Relaxed structures from a DFT study of the aqueous oxidation of the Ge-H bond of GeH(GeH3)2-H (a cluster model of germanium) by HOCl; 3 further explicit waters, one-step oxidation

They can include metastable forms and fragments. Learned potentials proposed many of the starting structures.

The reactants' complex (1 Cl, 3 Ge, 15 H and 4 O atoms, singlet), relaxed in B3LYP-D4 in a continuum of water:
23
pbc="F F F"
Ge -1.191 -1.872 1.791
Ge -1.529 0.415 1.021
Ge 0.072 1.925 2.068
H -1.383 0.479 -0.513
O -0.312 0.455 -3.013
Cl 0.355 0.493 -4.584
O 0.204 -2.027 -1.728
O 1.436 1.61 -1.516
O 1.978 -0.645 -0.122
H -1.918 -2.113 3.131
H -1.723 -2.896 0.763
H 0.311 -2.151 2.006
H -2.968 0.869 1.36
H 0.335 3.163 1.183
H 1.419 1.207 2.294
H -0.446 2.412 3.438
H 0.362 0.968 -2.434
H -0.577 -2.365 -1.261
H -0.113 -1.233 -2.208
H 1.673 0.852 -0.915
H 1.035 2.281 -0.942
H 1.644 -0.607 0.788
H 1.336 -1.221 -0.606

The products' complex (1 Cl, 3 Ge, 15 H and 4 O atoms, singlet), relaxed in B3LYP-D4 in a continuum of water:
23
pbc="F F F"
Ge 1.339 -2.202 -1.431
Ge 1.093 0.213 -1.19
Ge 2.54 1.413 0.364
H -2.431 1.432 0.665
O -3.138 1.055 0.085
Cl 1.805 1.018 -3.222
O -1.033 1.853 1.693
O -2.338 -1.576 0.136
O -0.021 -0.634 1.183
H 2.201 -2.52 -2.668
H 2.016 -2.784 -0.176
H -0.05 -2.848 -1.602
H -0.36 0.711 -1.233
H 2.749 0.592 1.649
H 3.903 1.663 -0.31
H 1.901 2.769 0.725
H -3.97 1.241 0.544
H -0.434 2.487 1.27
H -0.575 0.983 1.605
H -2.708 -0.662 0.05
H -2.108 -1.845 -0.766
H -0.835 -1.106 0.87
H 0.456 -1.253 1.756
